Relaxed structures from a DFT study of Te on As's site at the As core of the 90° Shockley partial in GaAs (F-43m)

They can include metastable forms and reference structures, such as a clean host or a free molecule. Learned potentials proposed many of the starting structures, and made any amorphous part.

The defect in the dipole's cell (As287Ga288Te, charge +1), relaxed in r2SCAN:
576
Lattice="19.6274 -19.6999 0.0151 21.968 19.6999 -0.0305 0 0 16.0337" pbc="T T T"
As 20.434 -16.825 0.01
Ga 22.726 -15.998 0.01
As 15.688 -13.527 0.01
As 22.625 -13.541 0.007
Ga 18.011 -12.707 0.011
As 10.992 -10.229 0.022
As 17.972 -10.249 0.008
Ga 20.292 -9.438 0.006
As 20.321 -6.979 0.006
As 27.2 -6.997 -0.001
Ga 22.637 -6.165 0.002
Ga 29.504 -6.214 0.018
Ga 8.596 -6.112 0.017
Ga 15.709 -6.135 0
As 29.561 -3.752 0.012
As 8.503 -3.657 0.017
As 22.749 -3.705 0
Ga 3.809 -2.864 0.014
Ga 18.19 -2.868 0
Ga 25.065 -2.898 -0.007
As 18.531 -0.423 0
Ga 1.106 0.416 0.021
As 35.46 2.829 0.001
As 21.132 2.872 -0.004
Ga 23.45 3.727 -0.005
Ga 37.773 3.716 -0.013
Ga 16.636 3.751 -0.001
As 16.707 6.185 0.005
As 23.568 6.174 -0.002
As 30.626 6.158 0.035
Ga 18.997 6.994 -0.002
Ga 25.889 6.989 0.002
Ga 32.975 6.993 0
As 12.133 9.405 -0.014
As 19.019 9.439 0.002
As 25.944 9.445 -0.001
Ga 14.427 10.2 0.025
Ga 21.314 10.269 -0.006
Ga 28.271 10.268 0.011
As 21.278 12.722 -0.01
As 28.246 12.729 -0.006
Ga 16.686 13.462 -0.009
Ga 23.58 13.548 -0.012
As 23.472 16.001 -0.022
Ga 18.85 16.799 -0.02
As 3.446 -0.415 0.077
Ga 7.907 0.396 0.057
Ga 30.839 3.711 0.102
As 14.403 12.64 0.068
Ga 31.872 -3.027 0.213
Ga 13.886 0.616 0.268
As 32.436 -0.634 0.722
Ga 11.642 0.606 1.302
As 34.727 -0.614 1.743
Ga 12.182 -6.045 1.944
As 12.242 -3.565 1.852
As 10.969 2.928 1.894
Ga 8.704 7.004 1.944
As 16.989 -16.814 2.013
Ga 19.295 -15.984 2.016
As 19.175 -13.532 2.013
As 26.046 -13.51 1.988
Ga 14.489 -12.733 2.018
Ga 21.481 -12.717 2.01
As 14.473 -10.254 2.01
As 21.441 -10.262 2.007
As 28.306 -10.264 1.988
Ga 30.614 -9.517 2
Ga 9.823 -9.378 2.033
Ga 16.809 -9.429 2.015
Ga 23.743 -9.44 2.007
As 30.605 -7.088 2.008
As 16.843 -6.962 2.019
As 23.767 -6.987 2.005
As 9.83 -6.89 2.017
Ga 19.179 -6.153 2.012
Ga 26.072 -6.188 2.001
As 5.024 -3.668 2.026
As 19.303 -3.692 2.017
As 26.162 -3.728 1.999
Ga 28.47 -2.965 2.023
Ga 35.107 -3.036 2.008
Ga 21.637 -2.863 2.004
Ga 14.685 -2.808 1.979
As 28.799 -0.502 1.97
As 21.962 -0.411 1.985
Ga 17.497 0.411 2.031
Ga 24.312 0.415 1.951
Ga 39.275 0.433 1.972
As 4.239 2.87 1.999
As 17.711 2.869 2.003
As 24.592 2.873 1.999
Ga 34.207 3.591 2.019
Ga 6.493 3.75 1.96
Ga 20.009 3.703 2.005
Ga 13.21 3.817 1.968
As 34.115 6.087 1.998
As 13.268 6.235 2.001
As 20.121 6.156 2.003
As 27.081 6.183 2.012
Ga 15.571 6.982 2.009
Ga 22.423 6.996 2.008
As 15.579 9.418 2.025
As 29.464 9.442 2.017
As 22.467 9.451 2.002
Ga 17.866 10.241 2.008
Ga 24.779 10.28 2.002
As 17.829 12.688 2.007
As 24.758 12.737 1.995
Ga 20.113 13.525 1.996
Ga 27.078 13.573 2.002
As 20.004 15.978 1.984
Ga 22.284 16.818 1.981
As 21.958 19.274 1.985
Ga 32.889 -6.309 2.114
Ga 7.345 -2.79 2.064
As 15.209 -0.399 2.059
Ga 4.648 0.422 2.065
Ga 29.447 6.96 2.06
As 32.855 -3.875 2.237
As 7.03 -0.339 2.202
As 31.761 2.767 2.178
Ga 26.899 3.749 2.177
Ga 31.049 0.387 2.45
As 11.755 -0.361 3.632
Ga 11.193 -2.749 3.913
As 38.078 -0.429 3.914
Ga 27.632 0.395 3.909
Ga 35.7 0.416 3.882
Ga 9.857 3.797 3.923
As 9.846 6.228 3.941
As 20.443 -16.824 4.018
Ga 22.735 -15.996 4.021
As 15.685 -13.538 4.017
As 22.621 -13.546 4.014
Ga 18.009 -12.715 4.015
Ga 24.912 -12.727 4.007
As 10.986 -10.253 4.028
As 17.976 -10.257 4.014
As 24.866 -10.28 4.008
Ga 27.161 -9.487 3.998
Ga 13.312 -9.38 4.006
Ga 20.295 -9.442 4.011
As 27.158 -7.052 4.006
As 20.328 -6.984 4.01
As 13.326 -6.894 3.983
Ga 29.468 -6.35 4.014
Ga 22.64 -6.16 4.007
Ga 15.684 -6.107 4.021
Ga 8.675 -5.995 4.029
As 29.464 -3.933 4.009
As 36.236 -3.768 4.032
As 22.756 -3.702 4.004
As 15.778 -3.641 4.03
As 8.7 -3.49 4.031
Ga 3.784 -2.876 4.019
Ga 25.069 -2.888 4
Ga 18.158 -2.849 4.018
As 3.443 -0.422 4.017
As 25.34 -0.43 3.981
Ga 1.127 0.422 3.995
Ga 14.052 0.395 4.046
Ga 20.863 0.42 4.027
As 14.282 2.868 3.955
As 21.136 2.873 4.008
As 35.436 2.86 4.009
As 7.574 2.995 3.988
Ga 16.574 3.683 4.001
Ga 23.455 3.713 4.017
Ga 37.773 3.705 3.983
As 16.677 6.138 4.011
As 23.588 6.172 4.004
Ga 12.135 7.012 4.002
Ga 18.973 6.963 4.007
Ga 25.91 7.017 4.022
Ga 32.955 6.958 4.012
As 12.128 9.439 4.009
As 19.007 9.415 4.007
As 25.965 9.477 4.007
Ga 14.436 10.191 4.037
Ga 21.302 10.255 4.006
Ga 28.3 10.312 4.015
As 21.268 12.709 4
As 28.306 12.792 4
Ga 16.686 13.481 4.018
Ga 23.569 13.536 3.997
As 23.454 15.989 3.987
Ga 18.851 16.818 3.98
As 18.519 -0.406 4.075
As 28.158 2.819 4.06
Ga 30.585 3.633 4.145
As 30.605 6.111 4.083
As 14.421 12.621 4.078
Ga 31.671 -3.05 4.24
Ga 8.07 0.606 4.288
As 31.154 -0.641 4.768
Ga 10.308 0.597 5.327
As 28.85 -0.626 5.761
As 34.778 -0.479 5.927
Ga 39.253 0.421 5.929
As 10.939 2.919 5.905
As 16.968 -16.823 6.02
Ga 19.281 -15.995 6.022
As 19.166 -13.54 6.023
As 26.045 -13.508 6.025
Ga 14.518 -12.695 6.02
Ga 21.475 -12.725 6.02
As 21.434 -10.269 6.018
As 28.309 -10.266 6.002
As 14.489 -10.23 6.007
Ga 30.61 -9.493 6.03
Ga 9.82 -9.385 6.032
Ga 16.822 -9.421 6.015
Ga 23.735 -9.448 6.01
As 30.604 -7.062 6.04
As 16.856 -6.963 6.01
As 23.755 -6.997 6.013
As 9.829 -6.897 6.029
Ga 19.189 -6.153 6.013
Ga 26.059 -6.211 6.011
Ga 12.177 -6.048 6.008
As 26.126 -3.762 6.012
As 4.999 -3.697 6.015
As 19.315 -3.697 6.009
As 12.229 -3.563 6.005
Ga 28.424 -3.033 5.987
Ga 21.649 -2.867 6.01
Ga 35.079 -2.945 6.018
Ga 7.306 -2.809 6.014
As 21.983 -0.418 6.019
Ga 24.296 0.438 6.004
As 4.236 2.875 6.013
As 17.686 2.865 6.012
As 24.613 2.884 6.011
Ga 13.228 3.709 5.968
Ga 19.997 3.691 6.009
Ga 26.965 3.705 6.023
Ga 34.242 3.698 6.041
Ga 6.5 3.752 6.018
As 20.116 6.149 6.01
As 13.255 6.158 5.989
As 27.075 6.166 6.017
As 34.161 6.159 6.014
Ga 8.71 6.995 5.962
Ga 15.55 6.957 6.017
Ga 22.423 6.984 6.008
As 15.572 9.399 6.037
As 22.464 9.44 6.008
As 29.457 9.457 6.025
Ga 17.863 10.221 6.011
Ga 24.775 10.27 6.01
As 17.837 12.667 6.01
As 24.748 12.724 6.001
Ga 20.113 13.531 6.002
Ga 27.065 13.552 5.998
As 20.004 15.989 5.989
Ga 22.287 16.828 5.989
As 21.975 19.287 5.965
Ga 32.897 -6.295 6.092
Ga 14.64 -2.78 6.056
As 6.749 -0.402 6.094
Ga 4.47 0.413 6.055
Ga 17.319 0.419 6.072
Ga 29.418 6.984 6.057
As 32.867 -3.858 6.172
As 14.928 -0.331 6.197
As 31.912 2.828 6.158
Ga 32.553 0.443 6.458
As 10.198 -0.389 7.636
Ga 10.815 -2.773 7.912
As 25.503 -0.424 7.938
Ga 27.892 0.416 7.895
Ga 35.931 0.392 7.883
Ga 9.872 3.766 7.925
As 20.437 -16.825 8.027
Ga 22.728 -15.998 8.027
As 15.685 -13.528 8.027
As 22.627 -13.541 8.024
Ga 18.009 -12.707 8.028
Ga 24.909 -12.683 8.016
As 10.983 -10.246 8.039
As 17.973 -10.248 8.025
As 24.88 -10.239 8.016
Ga 13.319 -9.41 8.015
Ga 20.293 -9.435 8.022
Ga 27.184 -9.445 8.005
As 20.325 -6.976 8.023
As 27.202 -6.996 8.016
As 13.356 -6.939 7.99
Ga 22.642 -6.157 8.019
Ga 29.504 -6.209 8.035
Ga 8.596 -6.111 8.034
Ga 15.706 -6.138 8.017
As 36.227 -3.795 8.004
As 8.503 -3.657 8.034
As 15.831 -3.683 8.011
As 22.762 -3.695 8.017
As 29.562 -3.748 8.029
Ga 3.809 -2.863 8.031
Ga 18.188 -2.869 8.017
Ga 25.08 -2.868 8.009
As 18.53 -0.424 8.016
As 38.226 -0.435 7.965
Ga 1.107 0.416 8.038
Ga 20.846 0.423 7.999
As 35.449 2.829 8.021
As 7.63 2.876 7.998
As 21.133 2.872 8.012
As 28.188 2.855 7.984
As 14.353 2.998 8.006
Ga 23.458 3.713 8.009
Ga 37.764 3.715 8.005
Ga 16.631 3.751 8.015
As 30.604 6.111 8.049
As 9.841 6.2 7.961
As 16.706 6.186 8.021
As 23.576 6.167 8.014
Ga 12.137 6.972 7.992
Ga 18.996 6.995 8.014
Ga 25.903 6.986 8.018
Ga 32.944 6.968 8.017
As 12.134 9.403 8.003
As 19.018 9.44 8.019
As 25.944 9.444 8.015
Ga 14.427 10.201 8.041
Ga 21.313 10.27 8.011
Ga 28.269 10.27 8.028
As 21.277 12.723 8.007
As 28.246 12.731 8.011
Ga 16.686 13.463 8.007
Ga 23.578 13.551 8.005
As 23.471 16.004 7.995
Ga 18.848 16.8 7.996
As 3.447 -0.415 8.094
Ga 7.908 0.396 8.074
Ga 30.588 3.628 8.106
As 14.403 12.641 8.083
Ga 31.871 -3.019 8.231
Ga 13.885 0.616 8.285
As 32.429 -0.628 8.739
Ga 11.641 0.606 9.319
As 34.722 -0.615 9.758
As 12.241 -3.566 9.868
Ga 24.314 0.426 9.941
As 10.968 2.927 9.912
As 16.99 -16.814 10.025
Ga 19.295 -15.983 10.031
As 19.175 -13.532 10.028
As 26.047 -13.51 10.004
Ga 14.481 -12.738 10.032
Ga 21.482 -12.716 10.026
As 14.47 -10.257 10.026
As 21.442 -10.261 10.023
As 28.306 -10.264 10.004
Ga 30.615 -9.519 10.016
Ga 9.82 -9.38 10.046
Ga 16.807 -9.43 10.031
Ga 23.744 -9.438 10.023
As 30.607 -7.09 10.021
As 16.842 -6.963 10.035
As 23.769 -6.985 10.021
As 9.83 -6.892 10.033
Ga 19.179 -6.153 10.028
Ga 26.073 -6.183 10.017
Ga 12.181 -6.046 9.959
As 5.024 -3.667 10.043
As 19.304 -3.692 10.032
As 26.165 -3.723 10.013
Ga 35.107 -3.036 10.024
Ga 21.639 -2.861 10.016
Ga 28.467 -2.941 10.028
Ga 14.684 -2.808 9.995
As 28.792 -0.479 9.96
As 21.965 -0.411 9.998
Ga 17.495 0.411 10.046
Ga 39.274 0.433 9.987
As 4.24 2.87 10.016
As 17.707 2.868 10.018
As 24.627 2.874 10
Ga 34.165 3.583 10.024
Ga 6.494 3.75 9.977
Ga 20.003 3.702 10.014
Ga 26.995 3.679 9.991
Ga 13.209 3.816 9.985
As 27.085 6.146 10.014
As 34.107 6.081 10.011
As 13.268 6.234 10.018
As 20.121 6.156 10.018
Ga 8.704 7.004 9.961
Ga 15.57 6.983 10.026
Ga 22.424 6.995 10.015
As 15.578 9.418 10.042
As 29.463 9.44 10.03
As 22.467 9.451 10.016
Ga 17.866 10.241 10.024
Ga 24.778 10.283 10.013
As 17.829 12.688 10.023
As 24.758 12.74 10.011
Ga 20.113 13.526 10.013
Ga 27.077 13.574 10.018
As 20.003 15.979 10
Ga 22.283 16.818 9.998
As 21.957 19.274 10.002
Ga 32.89 -6.309 10.13
Ga 7.345 -2.79 10.08
As 15.208 -0.399 10.076
Ga 4.648 0.422 10.082
Ga 29.432 6.957 10.051
As 7.031 -0.339 10.219
As 31.712 2.771 10.157
As 32.856 -3.876 10.252
Ga 31.035 0.396 10.469
As 11.754 -0.361 11.649
Ga 11.193 -2.749 11.929
As 38.077 -0.429 11.93
Ga 27.627 0.403 11.898
Ga 35.699 0.415 11.893
Ga 9.857 3.797 11.941
As 20.443 -16.824 12.034
Ga 22.735 -15.996 12.037
As 15.684 -13.539 12.03
As 22.621 -13.546 12.031
Ga 18.009 -12.715 12.03
Ga 24.912 -12.727 12.023
As 10.986 -10.253 12.042
As 17.975 -10.258 12.029
As 24.866 -10.28 12.024
Ga 27.161 -9.487 12.013
Ga 13.312 -9.38 12.021
Ga 20.295 -9.442 12.027
As 27.159 -7.052 12.02
As 20.328 -6.985 12.026
As 13.326 -6.894 11.999
Ga 29.469 -6.351 12.024
Ga 22.64 -6.16 12.022
Ga 15.683 -6.107 12.037
Ga 8.675 -5.995 12.043
As 29.467 -3.934 12.008
As 36.236 -3.769 12.047
As 22.755 -3.702 12.017
As 15.777 -3.642 12.046
As 8.7 -3.49 12.048
Ga 3.784 -2.876 12.036
Ga 25.068 -2.889 12.011
Ga 18.158 -2.849 12.032
As 3.443 -0.422 12.034
As 25.338 -0.431 11.98
Ga 1.127 0.422 12.011
Ga 20.862 0.419 12.034
As 28.153 2.826 12.007
As 14.282 2.868 11.973
As 21.134 2.872 12.014
As 35.434 2.86 12.003
As 7.574 2.995 12.006
Ga 16.574 3.683 12.018
Ga 23.452 3.712 11.99
Ga 37.772 3.705 11.992
As 16.677 6.138 12.028
As 9.846 6.228 11.958
As 23.587 6.171 12.013
Ga 12.135 7.011 12.019
Ga 18.973 6.963 12.021
Ga 25.91 7.014 12
Ga 32.955 6.958 12.023
As 12.128 9.439 12.025
As 19.007 9.415 12.023
As 25.965 9.475 12.013
Ga 21.302 10.255 12.02
Ga 28.3 10.31 12.024
As 21.268 12.709 12.016
As 28.306 12.791 12.016
Ga 16.686 13.48 12.035
Ga 23.569 13.536 12.013
As 23.454 15.989 12.004
Ga 18.851 16.818 11.997
As 18.518 -0.406 12.09
Ga 14.052 0.395 12.063
Ga 30.577 3.636 12.14
As 30.604 6.112 12.082
Ga 14.436 10.19 12.054
As 14.421 12.62 12.094
Ga 31.675 -3.054 12.257
Ga 8.07 0.606 12.305
As 31.162 -0.645 12.788
Ga 10.308 0.597 13.344
As 28.839 -0.663 13.735
Ga 26.861 3.769 13.846
As 34.784 -0.481 13.942
Ga 39.253 0.421 13.944
As 10.939 2.919 13.922
As 16.966 -16.823 14.032
Ga 19.28 -15.996 14.037
As 19.165 -13.541 14.038
As 26.045 -13.508 14.042
Ga 14.524 -12.692 14.035
Ga 21.474 -12.726 14.036
As 21.432 -10.27 14.034
As 28.308 -10.266 14.018
As 14.491 -10.227 14.022
Ga 23.734 -9.452 14.026
Ga 30.609 -9.492 14.046
Ga 9.823 -9.383 14.045
Ga 16.824 -9.42 14.031
As 16.856 -6.962 14.026
As 23.752 -7.001 14.029
As 9.829 -6.896 14.045
Ga 19.189 -6.153 14.029
Ga 26.056 -6.219 14.026
Ga 12.178 -6.047 14.024
As 26.118 -3.771 14.024
As 4.999 -3.698 14.032
As 19.313 -3.698 14.024
As 12.229 -3.562 14.022
Ga 28.422 -3.07 13.993
Ga 21.646 -2.87 14.023
Ga 35.082 -2.948 14.035
Ga 7.306 -2.81 14.031
As 21.976 -0.419 14.031
Ga 24.29 0.425 13.995
As 4.235 2.875 14.03
As 17.69 2.865 14.028
As 24.57 2.88 14.013
Ga 13.229 3.709 13.986
Ga 20.002 3.691 14.02
Ga 34.277 3.701 14.042
Ga 6.5 3.752 14.035
As 20.116 6.149 14.025
As 13.255 6.159 14.007
As 27.068 6.197 14.021
As 34.168 6.162 14.026
Ga 8.709 6.995 13.979
Ga 15.55 6.956 14.033
Ga 22.421 6.985 14.015
As 22.464 9.44 14.022
As 29.457 9.458 14.04
Ga 17.864 10.221 14.028
Ga 24.776 10.265 14.021
As 17.837 12.667 14.027
As 24.749 12.721 14.016
Ga 20.113 13.53 14.019
Ga 27.065 13.55 14.014
As 20.004 15.988 14.006
Ga 22.287 16.827 14.006
As 21.975 19.286 13.981
As 30.604 -7.061 14.055
Ga 32.898 -6.299 14.109
Ga 14.641 -2.78 14.072
As 6.749 -0.402 14.111
Ga 4.47 0.413 14.072
Ga 17.321 0.419 14.087
As 31.952 2.823 14.137
Ga 29.43 6.985 14.051
As 15.572 9.398 14.055
As 32.869 -3.862 14.189
As 14.93 -0.331 14.214
Ga 32.562 0.433 14.481
As 10.198 -0.389 15.653
Ga 10.815 -2.773 15.929
Ga 27.869 0.187 15.893
Ga 35.936 0.39 15.9
Ga 9.872 3.766 15.942
Ga 24.908 -12.684 16.033
As 24.879 -10.24 16.033
Ga 13.329 -9.402 16.031
Ga 27.183 -9.447 16.022
As 13.36 -6.933 16.007
As 36.228 -3.795 16.022
As 15.832 -3.68 16.028
As 25.456 -0.449 15.955
As 38.229 -0.436 15.982
Ga 20.847 0.422 16.017
Te 28.206 2.849 16.001
As 7.629 2.876 16.015
As 14.357 2.998 16.023
As 9.84 6.2 15.978
Ga 12.137 6.974 16.009
